Relaxed point defects in CdIn2Se4 (I-4)

Each is one defect in a periodic cell, named by the atoms that it adds and removes. Nearby atoms may have rearranged, and its site needn't be the most stable one. Unless it was free, the lattice is the bulk crystal's, which may come from another functional.

One Se vacancy (Cd8In16Se31, charge +2), relaxed in r2SCAN+rVV10:
55
Lattice="-11.7635 0 0 0 -11.7635 0 -5.8818 -5.8818 11.5633" pbc="T T T"
Cd -5.828 -5.826 0.029
In -2.981 -3 0.032
In -8.758 -2.985 0.052
Cd -5.805 -0.099 0.093
Se -1.663 -7.18 1.471
Se -7.511 -7.256 1.618
Se -10.091 -4.554 1.634
Se -7.52 -1.361 1.636
Se -1.64 -1.396 1.628
Se -4.21 -10.434 1.65
Se -4.252 -4.532 1.68
In -5.848 -8.851 2.907
In -11.731 -2.969 2.896
In -5.902 -2.945 2.927
In -12.217 -8.431 3.314
Se -10.192 -13.045 4.146
Se -4.328 -13.081 4.202
Se -13.376 -10.487 4.202
Se -7.49 -10.427 4.154
Se -10.207 -7.185 4.219
Se -4.311 -7.189 4.188
Se -13.32 -4.563 4.206
Se -7.463 -4.586 4.204
Cd -8.806 -14.667 5.746
In -11.72 -11.774 5.804
In -5.932 -11.773 5.761
Cd -8.818 -8.852 5.812
Cd -3.01 -8.82 5.82
In -5.886 -5.884 5.803
Cd -2.952 -2.94 5.78
In -11.749 -5.793 5.86
Se -7.188 -13.352 7.397
Se -13.089 -13.328 7.377
Se -10.458 -10.182 7.401
Se -4.661 -10.157 7.367
Se -13.047 -7.484 7.359
Se -7.196 -7.468 7.397
Se -4.574 -4.298 7.391
Se -10.426 -4.221 7.402
In -14.714 -11.68 8.568
In -14.71 -5.904 8.595
In -8.841 -5.871 8.631
In -8.825 -11.775 8.671
Se -13.005 -16.192 9.925
Se -16.223 -13.391 9.917
Se -16.166 -7.591 9.935
Se -7.23 -16.029 9.967
Se -10.408 -13.381 9.992
Se -13.118 -10.159 9.965
Se -7.264 -10.152 9.99
Se -10.367 -7.518 9.967
In -14.225 -14.371 11.145
Cd -6.203 -6.294 11.215
Cd -17.548 -11.723 11.528
In -8.863 -14.762 11.555

One Se vacancy (Cd8In16Se31, charge -2), relaxed in r2SCAN+rVV10:
55
Lattice="-11.7635 0 0 0 -11.7635 0 -5.8818 -5.8818 11.5633" pbc="T T T"
In -2.93 -8.77 0.016
Cd -5.965 -5.907 0.013
In -8.891 -2.895 0.004
In -2.864 -2.884 0.035
Cd -11.767 -5.991 0.071
Cd -11.196 -11.047 0.392
Se -1.43 -1.266 1.445
Se -7.595 -7.41 1.455
Se -4.257 -10.404 1.574
Se -10.133 -4.506 1.62
Se -4.281 -4.479 1.561
Se -7.498 -1.324 1.561
Se -1.652 -7.283 1.673
In -11.867 -9.372 2.625
In -5.915 -8.809 2.808
In -11.767 -2.877 2.847
In -5.912 -2.928 2.867
Se -10.386 -7.477 4.045
Se -4.352 -7.195 4.149
Se -7.479 -4.578 4.149
Se -4.344 -13.104 4.207
Se -10.234 -13.015 4.206
Se -7.445 -10.416 4.191
Se -13.295 -4.507 4.198
Se -13.57 -10.587 4.361
Cd -8.814 -14.668 5.729
Cd -8.874 -8.779 5.737
In -11.72 -5.989 5.675
Cd -14.686 -14.689 5.812
In -11.837 -11.748 5.842
In -5.88 -11.724 5.801
Cd -3.011 -8.792 5.792
In -5.896 -5.88 5.76
Se -13.075 -7.489 7.34
Se -10.369 -4.395 7.271
Se -7.188 -13.345 7.362
Se -10.425 -10.198 7.391
Se -4.64 -10.118 7.431
Se -7.198 -7.469 7.353
Se -4.545 -4.345 7.362
Se -13.102 -13.336 7.463
In -8.798 -11.764 8.688
In -14.755 -11.716 8.699
In -14.63 -5.891 8.681
In -8.733 -5.85 8.718
Se -12.974 -16.008 9.783
Se -10.4 -13.359 9.965
Se -16.21 -13.348 10.005
Se -7.23 -10.188 10.031
Se -13.171 -10.084 9.994
Se -10.323 -7.491 9.967
Se -7.205 -16.008 10.06
Se -16.303 -7.209 10.188
In -14.855 -15.174 11.546
Cd -11.763 -5.841 11.482

One In vacancy (Cd8In15Se32, charge -3), relaxed in r2SCAN+rVV10:
55
Lattice="-11.7635 0 0 0 -11.7635 0 -5.8818 -5.8818 11.5633" pbc="T T T"
In -8.855 -8.826 -0.001
Cd -0.004 -5.882 0.003
In -8.839 -2.96 0.004
Cd -11.774 -11.755 0.052
Se -10.132 -10.389 1.614
Se -4.228 -10.404 1.597
Se -7.472 -7.265 1.568
Se -1.598 -7.27 1.595
Se -10.153 -4.516 1.597
Se -4.286 -4.512 1.577
Se -7.515 -1.363 1.587
Se -1.627 -1.397 1.603
In -5.864 -8.838 2.899
In -5.897 -2.932 2.901
In -11.84 -8.907 3.01
In -11.687 -2.878 2.998
Se -4.328 -13.107 4.206
Se -7.44 -10.411 4.209
Se -10.189 -7.192 4.167
Se -4.308 -7.232 4.221
Se -13.349 -4.568 4.172
Se -7.465 -4.53 4.219
Se -10.449 -12.971 4.368
Se -13.071 -10.559 4.415
Cd -8.905 -14.531 5.675
Cd -14.627 -8.982 5.686
In -5.887 -11.765 5.803
In -11.769 -5.885 5.758
In -5.887 -5.881 5.776
Cd -14.564 -14.634 5.852
Cd -8.955 -8.872 5.854
Se -12.995 -13.152 7.213
Se -10.529 -10.368 7.189
Se -10.426 -4.31 7.339
Se -4.547 -4.299 7.339
Se -7.2 -13.351 7.385
Se -4.573 -10.18 7.382
Se -13.096 -7.458 7.357
Se -7.203 -7.464 7.358
In -14.65 -11.854 8.546
In -8.888 -11.665 8.537
In -14.692 -5.871 8.633
In -8.837 -5.889 8.631
Se -10.365 -13.366 9.945
Se -7.275 -16.051 9.982
Se -13.141 -16.012 9.97
Se -16.278 -13.364 9.979
Se -7.26 -10.162 9.979
Se -13.185 -10.148 9.955
Se -16.266 -7.459 9.989
Se -10.396 -7.504 9.968
Cd -11.769 -11.758 11.497
Cd -11.761 -17.635 11.559
In -8.826 -14.672 11.559
In -8.807 -8.825 11.557

One interstitial Se atom (Cd8In16Se33, charge -2), loosely relaxed in r2SCAN+rVV10:
57
Lattice="-11.7635 0 0 0 -11.7635 0 -5.8818 -5.8818 11.5633" pbc="T T T"
Cd -5.813 -11.753 0.012
In -8.777 -8.825 0.041
In -2.965 -8.784 0.003
Cd -11.617 -5.886 0.017
Cd -5.854 -5.846 0.009
Cd -0.175 -11.823 0.16
Se -0.204 -3.352 0.224
In -8.875 -3.07 0.225
Se -1.6 -7.195 1.543
Se -4.169 -4.476 1.524
Se -10.163 -10.373 1.602
Se -4.27 -10.332 1.646
Se -7.472 -7.245 1.634
Se -7.419 -1.352 1.612
Se -2.004 -1.015 1.817
Se -9.662 -4.739 2.008
In -11.943 -2.879 2.729
In -11.779 -8.778 2.873
In -5.784 -2.933 2.855
In -5.887 -8.801 2.954
Se -10.291 -13.104 4.041
Se -13.453 -10.325 4.135
Se -7.281 -4.661 4.137
Se -13.371 -4.556 4.16
Se -4.347 -13.055 4.287
Se -7.461 -10.414 4.279
Se -10.189 -7.253 4.26
Se -4.293 -7.213 4.267
Cd -8.877 -3.055 5.477
In -11.894 -11.782 5.584
In -11.795 -5.866 5.743
Cd -2.956 -2.968 5.786
In -5.961 -11.801 5.892
Cd -8.844 -8.86 5.93
Cd -14.717 -8.814 5.894
In -5.813 -5.853 5.886
Se -7.333 -13.553 7.216
Se -10.661 -10.275 7.241
Se -13.072 -13.333 7.321
Se -10.425 -4.282 7.273
Se -13.031 -7.425 7.399
Se -7.169 -7.444 7.448
Se -4.59 -10.212 7.454
Se -4.509 -4.272 7.461
In -9.152 -12.078 8.4
In -14.647 -11.749 8.685
In -14.585 -5.806 8.735
In -8.826 -5.832 8.652
Se -7.673 -10.484 9.544
Se -10.354 -7.465 9.949
Se -7.264 -16.014 10.009
Se -13.026 -15.94 10.01
Se -10.583 -13.54 10.003
Se -16.213 -13.387 9.972
Se -13.157 -10.103 10.018
Se -16.079 -7.309 10.13
In -8.646 -8.781 11.48

One interstitial Cd atom (Cd9In16Se32, charge +2), relaxed in r2SCAN+rVV10:
57
Lattice="-11.7635 0 0 0 -11.7635 0 -5.8818 -5.8818 11.5633" pbc="T T T"
Se -1.416 -7.414 1.393
Se -4.475 -4.349 1.392
Se -10.09 -10.457 1.596
Se -4.238 -10.43 1.616
Se -7.547 -7.245 1.598
Se -10.091 -4.527 1.611
Se -7.553 -1.31 1.573
Se -1.638 -1.345 1.607
In -5.976 -8.913 2.798
In -11.672 -2.859 2.801
Cd -2.95 -5.883 2.871
In -11.666 -8.928 2.965
In -5.988 -2.827 2.961
Se -10.161 -13.053 4.192
Se -4.321 -13.04 4.179
Se -13.33 -10.482 4.183
Se -7.492 -10.472 4.194
Se -10.178 -7.193 4.176
Se -7.473 -4.565 4.172
Se -4.466 -7.403 4.384
Se -13.185 -4.368 4.382
Cd -8.833 -14.695 5.791
In -11.75 -11.787 5.804
In -5.903 -11.742 5.804
Cd -8.811 -8.824 5.791
Cd -3.045 -14.578 5.884
Cd -14.596 -8.944 5.889
In -11.687 -5.966 5.868
In -5.969 -5.802 5.865
Se -13.051 -13.351 7.414
Se -7.18 -13.361 7.386
Se -10.457 -10.176 7.375
Se -4.583 -10.189 7.404
Se -13.06 -7.477 7.434
Se -7.191 -7.476 7.401
Se -10.447 -4.297 7.389
Se -4.576 -4.295 7.417
In -8.82 -11.765 8.627
In -14.706 -11.772 8.658
In -14.707 -5.884 8.696
In -8.821 -5.883 8.655
Se -7.247 -16.031 9.946
Se -16.275 -13.403 9.938
Se -10.397 -13.388 9.926
Se -13.15 -10.123 9.933
Se -7.253 -10.132 9.928
Se -10.406 -7.489 9.945
Se -13.131 -16.011 9.962
Se -16.291 -7.508 9.965
Cd -11.896 -11.866 11.44
Cd -17.518 -11.655 11.449
In -8.904 -14.796 11.479
In -14.728 -14.723 11.549
In -14.695 -8.809 11.545
In -8.752 -8.731 11.476
Cd -11.768 -5.881 11.543
Cd -5.877 -17.633 11.55

One interstitial In atom (Cd8In17Se32, charge +3), relaxed in r2SCAN+rVV10:
57
Lattice="-11.7635 0 0 0 -11.7635 0 -5.8818 -5.8818 11.5633" pbc="T T T"
Se -1.442 -7.389 1.407
Se -4.451 -4.37 1.405
Se -10.099 -10.45 1.595
Se -4.227 -10.436 1.622
Se -7.553 -7.238 1.608
Se -10.084 -4.535 1.621
Se -7.546 -1.317 1.568
Se -1.65 -1.339 1.61
In -5.989 -8.929 2.766
In -11.66 -2.843 2.766
In -2.949 -5.88 2.872
In -11.652 -8.941 2.999
In -6.007 -2.812 2.996
Se -10.17 -13.063 4.193
Se -4.314 -13.033 4.17
Se -13.337 -10.49 4.174
Se -7.485 -10.463 4.197
Se -10.173 -7.182 4.169
Se -7.477 -4.577 4.166
Se -4.439 -7.378 4.371
Se -13.208 -4.394 4.37
Cd -8.835 -14.699 5.792
In -11.753 -11.791 5.808
In -5.899 -11.74 5.808
Cd -8.807 -8.819 5.793
Cd -3.073 -14.558 5.898
Cd -14.565 -8.966 5.904
In -11.674 -6.006 5.894
In -5.98 -5.764 5.891
Se -13.054 -13.362 7.411
Se -7.175 -13.367 7.381
Se -10.46 -10.172 7.37
Se -4.58 -10.179 7.4
Se -7.178 -7.474 7.398
Se -10.46 -4.298 7.383
Se -4.573 -4.286 7.438
Se -13.063 -7.49 7.459
In -8.821 -11.767 8.608
In -14.706 -11.773 8.658
In -14.705 -5.884 8.716
In -8.821 -5.882 8.651
Se -7.252 -16.021 9.949
Se -16.285 -13.399 9.944
Se -10.408 -13.385 9.906
Se -13.141 -10.124 9.933
Se -7.244 -10.136 9.906
Se -10.402 -7.498 9.944
Se -13.126 -16.006 9.969
Se -16.295 -7.511 9.971
Cd -11.917 -11.893 11.425
Cd -17.498 -11.624 11.435
In -8.713 -8.717 11.448
Cd -5.88 -17.629 11.548
In -8.943 -14.81 11.454
In -14.73 -14.72 11.547
In -14.694 -8.815 11.541
Cd -11.763 -5.884 11.54

One interstitial In atom (Cd8In17Se32, charge +1), loosely relaxed in r2SCAN+rVV10:
57
Lattice="-11.7635 0 0 0 -11.7635 0 -5.8818 -5.8818 11.5633" pbc="T T T"
Cd -5.927 -5.929 0.008
In -2.889 -2.92 0.026
Se -1.426 -7.429 1.315
Se -7.605 -7.279 1.541
Se -10.077 -4.475 1.548
Se -10.097 -10.446 1.556
Se -4.287 -10.447 1.559
Se -4.305 -4.486 1.621
Se -7.508 -1.354 1.563
Se -1.602 -1.287 1.575
In -6.177 -9.083 2.726
In -11.481 -2.647 2.732
In -11.701 -8.907 2.909
In -5.938 -2.885 2.953
In -2.668 -6.086 3.497
Se -10.195 -7.184 4.142
Se -4.35 -13.003 4.176
Se -10.001 -12.89 4.219
Se -7.635 -10.623 4.206
Se -13.338 -10.471 4.166
Se -7.538 -4.535 4.163
Se -4.81 -7.655 4.412
Se -12.87 -3.947 4.493
Cd -8.854 -14.672 5.828
In -11.745 -11.767 5.786
In -5.929 -11.738 5.825
Cd -14.663 -8.899 5.823
Cd -8.839 -8.835 5.753
In -11.695 -5.885 5.807
In -6.065 -5.86 5.815
Cd -3.043 -14.522 5.867
Se -4.585 -4.336 7.296
Se -13.051 -13.312 7.417
Se -7.192 -13.349 7.43
Se -10.474 -10.156 7.383
Se -4.565 -10.202 7.419
Se -13.068 -7.453 7.356
Se -7.236 -7.517 7.402
Se -10.403 -4.341 7.435
In -8.845 -11.745 8.644
In -14.716 -5.884 8.618
In -14.667 -11.745 8.686
In -8.835 -5.964 8.705
Se -13.157 -16.023 9.911
Se -7.261 -16.036 9.893
Se -16.302 -13.381 9.876
Se -10.44 -13.361 9.935
Se -7.275 -10.108 9.941
Se -16.273 -7.5 9.924
Se -13.067 -10.129 9.956
Se -10.41 -7.582 10.001
In -8.919 -14.799 11.439
Cd -17.536 -11.654 11.437
In -14.774 -14.717 11.469
In -14.653 -8.797 11.484
Cd -11.785 -5.898 11.484
Cd -5.874 -5.843 11.487

Se in place of one In atom (Cd8In15Se33, charge +1), relaxed in r2SCAN+rVV10:
56
Lattice="-11.7635 0 0 0 -11.7635 0 -5.8818 -5.8818 11.5633" pbc="T T T"
Cd -11.767 -5.898 0.019
Cd -5.885 -5.878 0.023
In -8.838 -2.924 0.019
Se -10.113 -10.438 1.57
Se -4.233 -10.419 1.621
Se -7.512 -7.254 1.6
Se -1.628 -7.291 1.616
Se -10.133 -4.525 1.616
Se -4.246 -4.517 1.609
Se -7.524 -1.347 1.62
Se -1.643 -1.34 1.565
In -11.703 -8.838 2.845
In -11.809 -2.951 2.826
In -5.885 -8.833 2.883
In -5.879 -2.936 2.881
Se -10.21 -13.051 4.126
Se -4.322 -13.068 4.192
Se -13.266 -10.52 4.23
Se -7.464 -10.437 4.202
Se -10.194 -7.212 4.187
Se -4.307 -7.215 4.183
Se -13.339 -4.553 4.178
Se -7.446 -4.556 4.189
Cd -2.964 -2.951 5.75
Se -11.734 -11.771 5.793
In -5.898 -11.766 5.789
Cd -8.806 -8.804 5.792
Cd -2.952 -8.816 5.797
In -11.767 -5.879 5.768
In -5.875 -5.884 5.789
Cd -8.817 -2.933 5.767
Se -10.46 -4.291 7.35
Se -13.084 -13.292 7.368
Se -7.22 -13.333 7.385
Se -4.582 -10.175 7.371
Se -10.479 -10.127 7.432
Se -13.063 -7.469 7.367
Se -7.185 -7.458 7.398
Se -4.553 -4.3 7.378
In -8.837 -5.872 8.645
In -8.826 -11.761 8.7
In -14.732 -11.702 8.712
In -14.695 -5.891 8.659
Se -13.122 -16.022 9.947
Se -10.407 -7.521 9.932
Se -7.275 -16.013 9.95
Se -16.261 -13.381 9.967
Se -10.411 -13.374 9.977
Se -13.134 -10.122 9.999
Se -7.247 -10.146 9.987
Se -16.271 -7.506 9.958
Cd -5.89 -5.874 11.52
In -14.684 -14.712 11.555
In -8.842 -14.718 11.559
In -8.841 -8.822 11.554
Cd -11.762 -5.893 11.56

Cd in place of one In atom (Cd9In15Se32, charge -1), relaxed in r2SCAN+rVV10:
56
Lattice="-11.7635 0 0 0 -11.7635 0 -5.8818 -5.8818 11.5633" pbc="T T T"
Cd -11.721 -11.731 0.02
In -8.852 -8.868 0.021
In -2.923 -8.781 0.025
Cd -0.047 -5.905 0.014
In -8.838 -2.936 0.001
Se -10.088 -10.446 1.609
Se -4.257 -10.399 1.587
Se -7.5 -7.261 1.574
Se -1.669 -7.207 1.597
Se -10.145 -4.523 1.587
Se -4.249 -4.526 1.602
Se -7.506 -1.367 1.591
Se -1.615 -1.374 1.576
Cd -11.76 -8.82 2.883
In -5.884 -8.829 2.88
In -11.765 -2.946 2.886
In -5.881 -2.944 2.877
Se -10.214 -13.089 4.205
Se -4.324 -13.085 4.189
Se -13.373 -10.481 4.183
Se -7.454 -10.428 4.208
Se -10.16 -7.152 4.189
Se -4.326 -7.216 4.206
Se -13.325 -4.552 4.212
Se -7.452 -4.555 4.186
Cd -14.698 -14.689 5.786
In -5.884 -11.758 5.788
In -11.817 -11.744 5.765
Cd -14.676 -8.863 5.761
Cd -8.854 -8.773 5.766
In -11.726 -5.904 5.772
In -5.898 -5.892 5.784
Cd -8.833 -2.945 5.783
Se -13.072 -13.348 7.402
Se -7.192 -13.349 7.379
Se -10.447 -10.197 7.357
Se -4.567 -10.19 7.385
Se -13.078 -7.461 7.372
Se -7.193 -7.463 7.4
Se -10.452 -4.301 7.391
Se -4.568 -4.31 7.364
In -14.709 -11.772 8.675
In -8.834 -11.769 8.653
In -14.703 -5.887 8.654
In -8.821 -5.873 8.675
Se -13.144 -16.02 9.952
Se -7.264 -16.027 9.989
Se -16.27 -13.377 9.988
Se -10.396 -13.389 9.958
Se -13.144 -10.144 9.979
Se -7.264 -10.146 9.953
Se -16.278 -7.499 9.96
Se -10.393 -7.497 9.976
Cd -11.775 -17.629 11.552
Cd -11.754 -11.771 11.554
In -8.821 -8.832 11.56

In in place of one Cd atom (Cd7In17Se32, charge +1), relaxed in r2SCAN+rVV10:
56
Lattice="-11.7635 0 0 0 -11.7635 0 -5.8818 -5.8818 11.5633" pbc="T T T"
Cd -5.881 -11.757 0.005
In -2.971 -8.8 0.039
In -8.801 -2.962 0.039
Se -1.584 -1.359 1.55
Se -10.168 -10.41 1.566
Se -4.245 -10.415 1.613
Se -7.512 -7.254 1.59
Se -1.622 -7.23 1.594
Se -10.13 -4.54 1.607
Se -4.24 -4.513 1.602
Se -7.505 -1.357 1.601
In -11.802 -8.808 2.917
In -5.881 -8.827 2.888
In -11.721 -2.953 2.915
In -5.879 -2.939 2.891
Se -10.19 -13.06 4.191
Se -4.311 -13.075 4.182
Se -13.343 -10.455 4.191
Se -7.458 -10.44 4.186
Se -10.198 -7.211 4.187
Se -4.313 -7.196 4.173
Se -7.457 -4.562 4.174
Se -13.333 -4.541 4.187
Cd -8.808 -14.694 5.765
Cd -2.942 -14.685 5.786
In -11.769 -11.762 5.8
In -5.884 -11.762 5.782
Cd -8.819 -8.826 5.788
Cd -2.951 -8.818 5.769
In -11.767 -5.879 5.781
In -5.885 -5.882 5.764
Se -13.064 -13.354 7.394
Se -7.186 -13.349 7.384
Se -10.453 -10.18 7.383
Se -4.569 -10.18 7.374
Se -13.081 -7.464 7.382
Se -7.17 -7.47 7.379
Se -10.436 -4.298 7.368
Se -4.583 -4.296 7.367
In -14.706 -11.766 8.649
In -8.835 -5.913 8.622
In -14.69 -5.845 8.624
In -8.818 -11.761 8.652
Se -7.254 -16.055 10.005
Se -13.128 -16.024 9.963
Se -16.283 -13.381 9.957
Se -10.383 -13.384 9.967
Se -13.15 -10.135 9.966
Se -7.246 -10.137 9.955
Se -16.278 -7.46 10.008
Se -10.403 -7.489 9.964
In -14.689 -14.68 11.528
Cd -5.879 -11.756 11.549
In -8.845 -8.846 11.525
In -5.88 -17.637 11.558
Cd -11.761 -11.757 11.56
